Relaxed structures: In0.125Ga0.875As/Al0.5Ga0.5As0.875Sb0.125 on GaAs(001)

Each layer is strained to the substrate's lattice, and an alloy is one quasirandom cell.

A superlattice of the two layers (Al12As45Ga32In4Sb3), relaxed in r2SCAN:
96
Lattice="7.9917 0 0 0 7.9917 0 0 0 34.6125" pbc="T T T"
Ga 0.032 4.02 0.676
Ga 3.977 4.005 0.71
In 0.057 7.976 0.714
Ga 3.937 7.986 0.753
As 6.009 4.089 2.065
As 5.91 7.898 2.15
As 1.996 3.995 2.171
As 2.079 0.008 2.308
In 5.99 2.019 3.614
Ga 2.011 5.966 3.647
Ga 5.982 5.976 3.617
Ga 2.01 2.032 3.66
As 7.986 5.988 5.049
As 0.083 2.002 5.138
As 3.92 2.01 5.148
As 4.004 5.973 5.067
Ga 0.013 4.012 6.512
Ga 3.988 4.009 6.508
Ga 0.015 7.973 6.507
Ga 3.985 7.972 6.505
As 2.015 4.01 7.919
As 5.982 3.996 7.899
As 2.001 7.977 7.939
As 5.994 7.989 7.918
Ga 2.015 2.011 9.333
Ga 5.979 2.013 9.328
Ga 2.014 5.981 9.334
Ga 5.976 5.977 9.327
As 7.991 2.088 10.706
As 0.007 5.905 10.685
As 4 1.998 10.785
As 3.986 5.991 10.767
Ga 0.019 4.012 12.199
Ga 3.983 4.007 12.203
In 0.004 7.98 12.205
Ga 3.991 7.977 12.196
As 5.996 4.081 13.585
As 2.094 0.002 13.711
As 2.003 3.994 13.661
As 5.895 7.903 13.685
Ga 2.023 1.994 15.104
Ga 2.018 5.996 15.097
Ga 5.97 5.965 15.132
In 5.981 2.026 15.153
As 0.02 6.016 16.515
As 0.124 1.981 16.611
As 3.972 5.982 16.566
As 3.883 1.998 16.654
Ga 0.109 4.022 17.933
Ga 3.883 4.012 17.998
Al 0.023 7.975 18.013
Ga 3.965 7.968 18.032
As 6 0 19.426
Sb 6.01 3.99 19.438
As 1.977 4.007 19.489
As 1.985 7.976 19.476
Al 1.992 1.99 20.894
Ga 1.985 5.996 20.903
Al 6.008 6.091 20.946
Al 5.996 1.895 20.962
As 3.978 1.983 22.342
As 3.987 6.014 22.306
As 0.015 1.98 22.355
As 0.009 6.009 22.36
Ga 3.995 4.025 23.726
Al 7.987 3.996 23.76
Al 0.011 7.99 23.784
Al 3.982 7.97 23.75
As 2.012 4.013 25.166
As 5.975 4.017 25.168
As 2.011 7.972 25.162
As 5.977 7.969 25.166
Ga 2.071 1.982 26.538
Al 5.893 1.996 26.538
Ga 2 6.01 26.611
Ga 5.991 5.994 26.639
As 3.98 1.97 28.033
As 3.979 6.019 28.042
Sb 0.001 1.985 28.063
As 0.017 6.024 28.059
Ga 3.921 3.994 29.393
Ga 0.09 4.095 29.526
Ga 3.991 7.99 29.518
Al 0 7.899 29.623
As 2.053 4.001 30.946
Sb 5.95 4.01 30.972
As 2.023 7.986 30.992
As 5.968 7.975 31.009
Al 2.027 2.014 32.399
Ga 2.057 5.977 32.382
Al 5.973 1.915 32.501
Al 5.947 6.074 32.525
As 0.031 2.077 33.807
As 0.049 5.922 33.768
As 3.971 1.98 33.917
As 3.949 6.014 33.924
